Relaxed structures from a DFT study of interstitial Cu at the coherent twin boundary on (111) in ZnTe (F-43m)

They can include metastable forms and reference structures, such as a clean host or a free molecule. Learned potentials proposed many of the starting structures, and made any amorphous part.

A guest at one site (CuTe120Zn120, charge +1), relaxed in r2SCAN:
241
Lattice="12.9704 -7.4884 0 0 14.9769 0 0 0 35.3345" pbc="T T T"
Te 10.786 -3.743 2.624
Te 4.332 -0.002 2.624
Te 8.651 -0.002 2.623
Te 6.48 3.74 2.628
Te 10.799 3.733 2.626
Te 2.166 3.75 2.624
Te -0.001 7.489 2.623
Te 4.325 7.49 2.623
Te 8.633 7.484 2.626
Te 12.929 7.463 2.578
Te 2.153 11.21 2.624
Te 6.486 11.229 2.623
Zn 12.948 -4.934 3.472
Zn 6.499 -1.257 3.499
Zn 10.812 -1.242 3.508
Zn 4.325 2.495 3.513
Zn 8.637 2.489 3.515
Zn 12.953 2.488 3.52
Zn 6.475 6.233 3.515
Zn 10.759 6.21 3.525
Zn 2.162 6.254 3.499
Zn 4.332 9.982 3.508
Zn 8.633 9.971 3.52
Zn 2.203 13.678 3.472
Cu 1 0.576 4.874
Te 6.527 -1.228 6.149
Te 2.201 6.264 6.149
Te 12.925 -4.951 6.203
Te 10.811 -1.25 6.157
Te 4.329 2.498 6.163
Te 8.648 2.498 6.161
Te 12.963 2.483 6.164
Te 6.488 6.238 6.161
Te 10.804 6.236 6.166
Te 4.324 9.985 6.157
Te 8.633 9.983 6.164
Te 2.176 13.667 6.203
Zn 4.47 -2.536 7.093
Zn 8.663 -2.506 7.073
Zn 10.799 1.245 7.067
Zn 2.199 1.268 7.115
Zn 6.495 1.259 7.073
Zn 4.339 4.993 7.073
Zn 8.636 4.985 7.069
Zn 12.928 4.957 7.085
Zn 0.04 5.136 7.093
Zn 6.479 8.727 7.067
Zn 10.758 8.715 7.085
Zn 2.162 8.753 7.073
Te 4.325 -2.498 9.72
Te 8.646 -2.501 9.717
Te 2.156 1.243 9.729
Te 6.484 1.246 9.716
Te 10.804 1.244 9.713
Te 0.001 4.992 9.72
Te 4.322 4.99 9.716
Te 8.643 4.988 9.715
Te 12.96 4.983 9.723
Te 2.159 8.736 9.717
Te 6.481 8.732 9.713
Te 10.797 8.729 9.723
Zn 12.956 -4.997 10.609
Zn 6.49 -1.247 10.615
Zn 10.802 -1.246 10.612
Zn 4.331 2.499 10.613
Zn 8.646 2.494 10.612
Zn 12.964 2.485 10.615
Zn 2.167 6.242 10.615
Zn 6.484 6.238 10.612
Zn 10.798 6.232 10.618
Zn 4.323 9.975 10.612
Zn 8.635 9.983 10.615
Zn 2.151 13.716 10.609
Te 12.969 -4.993 13.242
Te 6.486 -1.25 13.248
Te 10.809 -1.251 13.246
Te 4.322 2.494 13.247
Te 8.646 2.494 13.247
Te 12.968 2.493 13.249
Te 2.162 6.24 13.248
Te 6.484 6.238 13.247
Te 4.323 9.984 13.246
Te 8.644 9.982 13.249
Te 2.162 13.725 13.242
Te 10.807 6.238 13.251
Zn 10.806 -3.746 14.133
Zn 4.324 -0.003 14.133
Zn 8.648 -0.001 14.134
Zn 2.161 3.744 14.133
Zn 6.485 3.742 14.134
Zn 10.807 3.741 14.136
Zn -0.001 7.486 14.136
Zn 4.324 7.487 14.134
Zn 8.644 7.486 14.136
Zn 2.16 11.229 14.133
Zn 6.484 11.231 14.136
Zn -0.001 14.975 14.13
Te 6.485 -3.745 16.774
Te 10.809 -3.746 16.772
Te 0.001 -0.001 16.77
Te 4.324 -0.002 16.772
Te 8.648 -0.002 16.773
Te 2.162 3.743 16.772
Te 6.485 3.743 16.773
Te 10.809 3.743 16.775
Te 0.001 7.487 16.774
Te 4.324 7.488 16.773
Te 8.647 7.487 16.775
Te 2.162 11.232 16.772
Zn 10.81 -6.242 17.656
Zn 4.324 -2.497 17.657
Zn 8.648 -2.498 17.657
Zn 2.162 1.247 17.656
Zn 6.486 1.246 17.656
Zn 10.809 1.247 17.658
Zn 0 4.991 17.657
Zn 4.324 4.991 17.656
Zn 8.647 4.991 17.658
Zn 2.162 8.736 17.657
Zn 6.486 8.735 17.658
Zn 0 12.48 17.656
Te 10.811 -6.241 20.299
Te 4.325 -2.497 20.3
Te 8.649 -2.497 20.3
Te 2.163 1.248 20.299
Te 6.487 1.247 20.299
Te 10.811 1.247 20.3
Te 0.002 4.991 20.3
Te 4.325 4.992 20.299
Te 8.648 4.992 20.3
Te 2.163 8.736 20.3
Te 6.487 8.736 20.3
Te 0.002 12.481 20.299
Zn 8.649 -4.993 21.18
Zn 2.163 -1.248 21.18
Zn 6.487 -1.249 21.18
Zn 10.811 -1.249 21.18
Zn 0.002 2.495 21.18
Zn 4.325 2.496 21.179
Zn 8.649 2.495 21.18
Zn 2.163 6.24 21.18
Zn 6.487 6.24 21.18
Zn 10.81 6.24 21.18
Zn 0.002 9.985 21.18
Zn 4.325 9.984 21.18
Te 8.65 -4.992 23.826
Te 2.164 -1.248 23.826
Te 6.488 -1.248 23.826
Te 10.812 -1.248 23.826
Te 0.003 2.496 23.826
Te 4.326 2.496 23.825
Te 8.65 2.496 23.825
Te 2.164 6.241 23.826
Te 6.488 6.241 23.825
Te 10.811 6.241 23.826
Te 0.003 9.985 23.826
Te 4.326 9.985 23.826
Zn 6.488 -3.744 24.708
Zn 10.812 -3.744 24.708
Zn 0.003 0 24.708
Zn 4.326 0 24.708
Zn 8.65 0 24.708
Zn 2.164 3.745 24.708
Zn 6.489 3.745 24.706
Zn 10.812 3.745 24.708
Zn 0.003 7.489 24.708
Zn 4.326 7.489 24.708
Zn 8.65 7.489 24.708
Zn 2.165 11.233 24.708
Te 6.49 -3.743 27.368
Te 10.813 -3.743 27.368
Te 0.004 0.001 27.369
Te 4.328 0.001 27.368
Te 8.651 0.001 27.368
Te 2.166 3.745 27.368
Te 6.491 3.746 27.366
Te 10.813 3.745 27.368
Te 0.004 7.49 27.368
Te 4.327 7.489 27.368
Te 8.651 7.49 27.368
Te 2.166 11.234 27.368
Zn 8.652 -4.991 28.246
Zn 2.166 -1.247 28.246
Zn 6.49 -1.247 28.247
Zn 10.813 -1.246 28.247
Zn 0.004 2.497 28.246
Zn 4.33 2.498 28.241
Zn 8.651 2.497 28.246
Zn 2.166 6.242 28.247
Zn 6.489 6.242 28.246
Zn 10.813 6.241 28.246
Zn 0.005 9.986 28.246
Zn 4.328 9.985 28.247
Te 8.651 -4.99 30.898
Te 2.167 -1.247 30.899
Te 6.491 -1.247 30.899
Te 10.813 -1.246 30.898
Te 0.005 2.498 30.899
Te 4.335 2.502 30.892
Te 8.652 2.497 30.898
Te 2.166 6.242 30.899
Te 6.49 6.242 30.898
Te 10.812 6.241 30.9
Te 0.006 9.985 30.898
Te 4.329 9.985 30.898
Zn 10.812 -6.239 31.765
Zn 4.33 -2.496 31.769
Zn 8.653 -2.494 31.771
Zn 6.492 1.248 31.771
Zn 2.174 1.254 31.751
Zn 10.814 1.251 31.77
Zn 0.005 4.996 31.769
Zn 4.328 4.996 31.771
Zn 8.649 4.992 31.77
Zn 2.168 8.738 31.771
Zn 6.491 8.738 31.77
Zn 0.004 12.48 31.765
Te 10.806 -6.235 34.429
Te 4.332 -2.499 34.427
Te 8.653 -2.494 34.427
Te 6.496 1.249 34.428
Te 2.202 1.27 34.413
Te 10.816 1.253 34.426
Te 0.003 4.999 34.427
Te 4.331 4.999 34.428
Te 8.646 4.99 34.427
Te 2.168 8.738 34.427
Te 6.494 8.738 34.426
Te 0.004 12.474 34.429
Zn 0.037 0.02 35.159
Zn 6.495 -3.746 35.303
Zn 10.816 -3.735 35.298
Zn 4.346 -0.009 35.299
Zn 8.658 0.002 35.303
Zn 6.485 3.743 35.308
Zn 10.801 3.745 35.307
Zn 2.166 3.766 35.3
Zn 0.005 7.496 35.303
Zn 4.332 7.495 35.303
Zn 8.645 7.479 35.307
Zn 2.174 11.232 35.298

A guest at one site (CuTe120Zn120, charge +1), relaxed in r2SCAN:
241
Lattice="12.9704 -7.4884 0 0 14.9769 0 0 0 35.3345" pbc="T T T"
Cu 3.164 1.827 1.341
Te 6.486 -3.742 2.627
Te 10.794 -3.745 2.634
Te 8.688 0.022 2.619
Te 6.49 3.748 2.634
Te 10.809 3.748 2.632
Te 0.002 7.489 2.627
Te 4.362 7.514 2.619
Te 8.649 7.488 2.632
Te 12.964 7.485 2.636
Te 2.154 11.221 2.634
Te 4.337 -0.059 2.674
Te 2.117 3.787 2.674
Zn 12.919 -5.012 3.549
Zn 10.824 -1.256 3.536
Zn 8.657 2.509 3.538
Zn 12.96 2.495 3.532
Zn 6.5 6.243 3.538
Zn 10.797 6.234 3.535
Zn 4.323 10.003 3.536
Zn 8.64 9.977 3.532
Zn 2.118 13.695 3.549
Zn 6.631 -1.286 3.557
Zn 4.36 2.518 3.582
Zn 2.201 6.386 3.557
Te 12.959 -4.995 6.178
Te 6.481 -1.247 6.175
Te 10.803 -1.247 6.17
Te 4.313 2.491 6.187
Te 8.647 2.498 6.171
Te 12.966 2.493 6.169
Te 2.16 6.237 6.175
Te 6.486 6.24 6.171
Te 10.805 6.239 6.171
Te 4.321 9.98 6.17
Te 8.641 9.983 6.169
Te 2.153 13.721 6.178
Zn 8.647 -2.502 7.07
Zn 12.958 -2.497 7.066
Zn 2.143 1.238 7.072
Zn 10.807 1.248 7.069
Zn 6.493 1.251 7.068
Zn 4.33 4.999 7.068
Zn 8.647 4.993 7.07
Zn 12.959 4.985 7.072
Zn 2.156 8.741 7.07
Zn 6.483 8.736 7.069
Zn 10.796 8.731 7.072
Zn 4.316 12.471 7.066
Te 4.323 -2.496 9.711
Te 8.646 -2.497 9.714
Te 2.158 1.247 9.715
Te 6.484 1.248 9.713
Te 10.806 1.247 9.714
Te 0 4.992 9.711
Te 4.322 4.992 9.713
Te 8.645 4.992 9.715
Te 12.967 4.991 9.717
Te 2.16 8.737 9.714
Te 6.483 8.736 9.714
Te 10.805 8.735 9.717
Zn 12.966 -4.992 10.605
Zn 6.484 -1.249 10.605
Zn 10.808 -1.248 10.605
Zn 4.321 2.496 10.605
Zn 8.646 2.496 10.606
Zn 12.967 2.495 10.607
Zn 2.16 6.241 10.605
Zn 6.484 6.24 10.606
Zn 10.806 6.239 10.608
Zn 4.322 9.985 10.605
Zn 8.644 9.984 10.607
Zn 2.159 13.726 10.605
Te 8.646 -4.992 13.244
Te 2.161 -1.248 13.243
Te 6.485 -1.248 13.242
Te 10.808 -1.248 13.242
Te -0.001 2.497 13.243
Te 4.323 2.496 13.242
Te 8.646 2.496 13.243
Te 2.161 6.24 13.242
Te 6.484 6.241 13.243
Te 10.808 6.24 13.245
Te -0.001 9.984 13.244
Te 4.323 9.985 13.242
Zn 6.484 -3.744 14.127
Zn 10.808 -3.744 14.127
Zn 0 0 14.126
Zn 4.323 0 14.126
Zn 8.647 0 14.126
Zn 2.161 3.744 14.126
Zn 6.485 3.744 14.127
Zn 10.808 3.744 14.127
Zn 0 7.488 14.127
Zn 4.323 7.489 14.126
Zn 8.646 7.489 14.127
Zn 2.161 11.233 14.127
Te 6.486 -3.743 16.769
Te 10.809 -3.743 16.77
Te 0.001 0.001 16.769
Te 4.324 0.001 16.769
Te 8.648 0.001 16.769
Te 2.162 3.745 16.769
Te 6.486 3.745 16.769
Te 10.809 3.745 16.77
Te 0.001 7.489 16.769
Te 4.324 7.49 16.769
Te 8.647 7.489 16.77
Te 2.162 11.234 16.77
Zn 10.809 -6.239 17.65
Zn 4.324 -2.495 17.65
Zn 8.648 -2.495 17.65
Zn 2.163 1.249 17.649
Zn 6.486 1.249 17.649
Zn 10.81 1.249 17.649
Zn 0.001 4.993 17.65
Zn 4.324 4.993 17.649
Zn 8.648 4.993 17.65
Zn 2.162 8.737 17.65
Zn 6.486 8.738 17.649
Zn 0.001 12.482 17.65
Te 10.811 -6.239 20.296
Te 4.325 -2.494 20.296
Te 8.649 -2.494 20.296
Te 2.164 1.25 20.296
Te 6.487 1.25 20.296
Te 10.811 1.25 20.296
Te 0.002 4.994 20.296
Te 4.325 4.994 20.296
Te 8.649 4.994 20.296
Te 2.164 8.738 20.296
Te 6.487 8.739 20.296
Te 0.002 12.483 20.296
Zn 8.649 -4.99 21.173
Zn 2.164 -1.246 21.173
Zn 6.487 -1.246 21.173
Zn 10.811 -1.246 21.173
Zn 0.002 2.498 21.173
Zn 4.326 2.498 21.173
Zn 8.649 2.498 21.172
Zn 2.164 6.242 21.173
Zn 6.487 6.243 21.172
Zn 10.811 6.242 21.173
Zn 0.002 9.986 21.173
Zn 4.325 9.987 21.173
Te 8.65 -4.989 23.823
Te 2.165 -1.245 23.823
Te 6.488 -1.246 23.823
Te 10.812 -1.245 23.823
Te 0.003 2.498 23.823
Te 4.327 2.499 23.823
Te 8.651 2.498 23.821
Te 2.165 6.243 23.823
Te 6.488 6.245 23.821
Te 10.812 6.243 23.823
Te 0.003 9.987 23.823
Te 4.327 9.987 23.823
Zn 6.488 -3.742 24.702
Zn 10.812 -3.741 24.701
Zn 0.003 0.002 24.702
Zn 4.327 0.002 24.701
Zn 8.65 0.002 24.702
Zn 2.165 3.747 24.701
Zn 6.491 3.748 24.697
Zn 10.812 3.747 24.702
Zn 0.003 7.491 24.702
Zn 4.326 7.491 24.702
Zn 8.65 7.491 24.702
Zn 2.165 11.235 24.701
Te 6.49 -3.741 27.366
Te 10.813 -3.74 27.365
Te 0.003 0.002 27.367
Te 4.328 0.003 27.366
Te 8.652 0.003 27.366
Te 2.166 3.748 27.366
Te 10.813 3.747 27.365
Te 6.497 3.752 27.36
Te 0.004 7.493 27.366
Te 4.328 7.492 27.366
Te 8.651 7.492 27.365
Te 2.167 11.235 27.365
Zn 8.652 -4.989 28.242
Zn 2.165 -1.247 28.237
Zn 6.491 -1.246 28.241
Zn 10.814 -1.244 28.243
Zn 0.002 2.5 28.237
Zn 4.336 2.504 28.223
Zn 8.653 2.498 28.243
Zn 2.166 6.245 28.241
Zn 6.489 6.246 28.243
Zn 10.81 6.242 28.242
Zn 0.004 9.989 28.242
Zn 4.329 9.988 28.243
Te 8.655 -4.989 30.896
Te 12.967 -4.986 30.898
Te 6.493 -1.249 30.897
Te 10.814 -1.244 30.897
Te 4.363 2.52 30.883
Te 8.657 2.499 30.898
Te 2.164 6.249 30.897
Te 6.492 6.249 30.898
Te 10.807 6.24 30.897
Te 0.007 9.991 30.896
Te 4.329 9.988 30.897
Te 2.165 13.724 30.899
Zn 2.198 1.27 31.628
Zn 4.335 -2.494 31.768
Zn 8.656 -2.496 31.772
Zn 6.507 1.241 31.769
Zn 10.819 1.252 31.772
Zn 0.007 5.003 31.768
Zn 4.327 5.016 31.769
Zn 8.646 4.993 31.778
Zn 12.962 4.995 31.776
Zn 2.166 8.746 31.772
Zn 6.493 8.745 31.773
Zn 10.806 8.729 31.776
Te 8.647 -2.498 34.427
Te 12.947 -2.493 34.428
Te 2.119 1.224 34.382
Te 6.493 1.248 34.428
Te 10.812 1.249 34.426
Te 4.327 5 34.428
Te 8.641 4.99 34.433
Te 12.96 4.983 34.43
Te 2.16 8.739 34.427
Te 6.487 8.74 34.426
Te 10.795 8.734 34.43
Te 4.314 12.46 34.428
Zn 10.794 -3.756 35.324
Zn 6.493 -3.744 35.312
Zn 4.364 -0.049 35.277
Zn 8.659 -0.007 35.303
Zn 6.486 3.745 35.318
Zn 10.798 3.739 35.319
Zn 2.139 3.805 35.277
Zn 0.003 7.496 35.312
Zn 4.323 7.504 35.303
Zn 8.636 7.483 35.319
Zn 12.92 7.46 35.329
Zn 2.143 11.227 35.324

A guest at one site (CuTe120Zn120, charge +1), relaxed in r2SCAN:
241
Lattice="12.9704 -7.4884 0 0 14.9769 0 0 0 35.3345" pbc="T T T"
Te 10.81 -3.747 2.626
Te 4.323 -0.049 2.597
Te 8.652 -0.002 2.62
Te 10.807 3.742 2.626
Te 2.145 3.754 2.612
Te 6.502 3.754 2.612
Te 0.001 7.486 2.623
Te 4.323 7.494 2.618
Te 8.646 7.486 2.623
Te 12.965 7.486 2.62
Te 2.159 11.226 2.621
Te 6.488 11.226 2.621
Zn 4.324 2.464 3.28
Zn 12.965 -5.002 3.501
Zn 6.504 -1.26 3.494
Zn 10.813 -1.251 3.501
Zn 8.652 2.486 3.501
Zn 12.968 2.492 3.502
Zn 10.805 6.237 3.501
Zn 2.168 6.255 3.501
Zn 6.479 6.255 3.501
Zn 4.324 9.988 3.501
Zn 8.649 9.981 3.502
Zn 2.143 13.717 3.494
Te 4.324 2.567 6.047
Te 2.163 -1.25 6.15
Te 6.484 -1.25 6.149
Te 8.65 -4.983 6.155
Te 12.968 -4.976 6.16
Te 10.805 -1.239 6.154
Te 8.65 2.512 6.16
Te 12.967 2.506 6.155
Te 10.812 6.249 6.154
Te 2.156 6.261 6.154
Te 6.491 6.261 6.154
Te 4.323 9.989 6.153
Zn 10.805 -6.236 7.045
Zn 8.653 -2.492 7.049
Zn 12.969 -2.474 7.04
Zn 2.129 1.241 7
Zn 6.518 1.241 7
Zn 10.813 1.253 7.045
Zn 8.649 5.014 7.04
Zn 12.965 4.997 7.049
Zn 4.324 5.051 7.047
Zn 2.158 8.755 7.049
Zn 6.489 8.755 7.049
Zn 4.324 12.478 7.038
Cu 4.323 1.665 8.426
Te 10.814 -6.237 9.703
Te 8.649 -2.501 9.706
Te 12.968 -2.458 9.696
Te 2.133 1.213 9.747
Te 6.514 1.213 9.747
Te 10.803 1.251 9.703
Te 4.323 5.003 9.716
Te 8.649 5.031 9.696
Te 12.968 4.987 9.706
Te 2.16 8.741 9.706
Te 6.487 8.741 9.706
Te 4.323 12.461 9.697
Zn 12.903 -4.911 10.613
Zn 6.475 -1.316 10.628
Zn 10.792 -1.239 10.613
Zn 8.714 2.578 10.613
Zn 10.824 6.25 10.613
Zn 2.157 6.259 10.616
Zn 6.49 6.259 10.616
Zn -0.001 9.981 10.607
Zn 4.323 9.969 10.61
Zn 8.648 9.982 10.607
Zn 2.172 13.661 10.628
Zn 4.324 2.567 10.761
Te 10.811 -1.252 13.246
Te 0.004 2.491 13.241
Te 8.643 2.491 13.241
Te 12.968 2.491 13.244
Te 2.162 6.243 13.249
Te 6.485 6.243 13.249
Te 10.806 6.236 13.246
Te 4.323 9.98 13.246
Te 8.649 9.98 13.244
Te 6.488 -1.263 13.256
Te 4.323 2.489 13.327
Te 2.159 13.714 13.256
Zn 10.806 -3.748 14.136
Zn 8.652 -0.009 14.136
Zn 12.968 0 14.14
Zn 10.811 3.74 14.136
Zn 4.323 7.489 14.143
Zn 8.649 7.488 14.14
Zn 12.965 7.479 14.136
Zn 2.16 11.216 14.144
Zn 6.487 11.216 14.144
Zn 4.323 -0.041 14.155
Zn 2.139 3.761 14.155
Zn 6.507 3.761 14.155
Te 10.81 -3.748 16.773
Te 4.323 -0.009 16.787
Te 8.647 -0.003 16.773
Te 2.158 3.743 16.787
Te 6.489 3.743 16.787
Te 10.808 3.74 16.773
Te -0.001 7.485 16.776
Te 4.323 7.485 16.779
Te 8.648 7.485 16.776
Te 2.161 11.226 16.78
Te 6.486 11.226 16.78
Te -0.001 14.974 16.773
Zn 8.648 -2.5 17.661
Zn 12.965 -2.496 17.669
Zn 2.159 1.243 17.666
Zn 6.488 1.243 17.666
Zn 10.809 1.245 17.663
Zn 4.323 4.992 17.667
Zn 8.652 4.992 17.669
Zn 2.161 8.731 17.667
Zn 6.486 8.731 17.667
Zn 10.808 8.734 17.663
Zn -0.001 12.477 17.661
Zn 4.323 12.47 17.669
Te 8.647 -2.5 20.301
Te 12.969 -2.499 20.306
Te 2.161 1.244 20.305
Te 6.486 1.244 20.304
Te 10.808 1.245 20.302
Te 4.323 4.988 20.305
Te 8.649 4.989 20.306
Te 2.161 8.732 20.305
Te 6.486 8.732 20.305
Te 10.809 8.733 20.302
Te -0.001 12.477 20.301
Te 4.323 12.475 20.307
Zn 6.486 -1.253 21.187
Zn 10.807 -1.251 21.188
Zn -0.001 2.492 21.187
Zn 4.323 2.492 21.187
Zn 8.648 2.492 21.187
Zn 2.161 6.236 21.188
Zn 6.486 6.236 21.188
Zn 10.81 6.238 21.188
Zn -0.001 9.981 21.186
Zn 4.323 9.979 21.189
Zn 8.647 9.981 21.186
Zn 2.161 13.724 21.187
Te 6.485 -1.252 23.829
Te 10.808 -1.251 23.829
Te 0 2.492 23.829
Te 4.323 2.492 23.829
Te 8.647 2.492 23.829
Te 2.161 6.236 23.83
Te 6.486 6.236 23.83
Te 10.809 6.237 23.829
Te 0 9.981 23.828
Te 4.323 9.98 23.831
Te 8.647 9.981 23.828
Te 2.161 13.725 23.829
Zn 10.808 -3.748 24.715
Zn 4.323 -0.004 24.714
Zn 8.646 -0.004 24.715
Zn 2.162 3.74 24.715
Zn 6.485 3.74 24.715
Zn 10.809 3.741 24.715
Zn 0 7.485 24.714
Zn 4.323 7.484 24.715
Zn 8.647 7.485 24.714
Zn 2.161 11.229 24.714
Zn 6.485 11.229 24.714
Zn 0 14.973 24.715
Te 10.809 -3.747 27.37
Te 4.324 -0.004 27.37
Te 8.647 -0.003 27.37
Te 2.162 3.74 27.37
Te 6.485 3.74 27.37
Te 10.809 3.741 27.37
Te 0 7.485 27.37
Te 4.324 7.484 27.37
Te 8.647 7.485 27.37
Te 2.162 11.229 27.37
Te 6.485 11.229 27.37
Te 0 14.974 27.37
Zn 4.324 9.98 28.249
Zn 6.486 -1.252 28.251
Zn 10.808 -1.251 28.251
Zn 0 2.493 28.251
Zn 4.324 2.492 28.251
Zn 8.647 2.493 28.251
Zn 2.161 6.237 28.251
Zn 6.486 6.237 28.251
Zn 10.809 6.237 28.251
Zn 0 9.981 28.252
Zn 8.647 9.981 28.252
Zn 2.162 13.725 28.251
Te 6.486 -1.252 30.899
Te 10.807 -1.25 30.899
Te -0.001 2.493 30.899
Te 4.323 2.493 30.899
Te 8.648 2.493 30.899
Te 2.161 6.237 30.899
Te 6.486 6.237 30.899
Te 10.81 6.238 30.899
Te 0 9.982 30.9
Te 4.323 9.978 30.896
Te 8.647 9.982 30.9
Te 2.161 13.725 30.899
Zn 8.647 -2.5 31.775
Zn 12.969 -2.499 31.77
Zn 2.161 1.245 31.77
Zn 6.486 1.245 31.77
Zn 10.809 1.245 31.774
Zn 4.324 4.989 31.77
Zn 8.649 4.99 31.77
Zn 2.161 8.733 31.773
Zn 6.486 8.733 31.773
Zn 10.808 8.734 31.774
Zn 0 12.477 31.775
Zn 4.324 12.474 31.765
Te 8.648 -2.499 34.429
Te 12.965 -2.496 34.423
Te 2.16 1.245 34.424
Te 6.486 1.245 34.424
Te 10.809 1.246 34.428
Te 4.323 4.991 34.425
Te 8.652 4.992 34.423
Te 2.161 8.733 34.426
Te 6.486 8.733 34.426
Te 10.808 8.735 34.428
Te -0.001 12.478 34.429
Te 4.323 12.467 34.417
Zn 10.809 -3.748 35.304
Zn 4.324 -0.015 35.271
Zn 8.649 -0.003 35.297
Zn 2.156 3.746 35.283
Zn 6.491 3.746 35.283
Zn 10.809 3.741 35.304
Zn 0 7.487 35.302
Zn 4.324 7.488 35.296
Zn 8.647 7.487 35.302
Zn 12.969 7.486 35.297
Zn 2.16 11.229 35.3
Zn 6.487 11.229 35.3
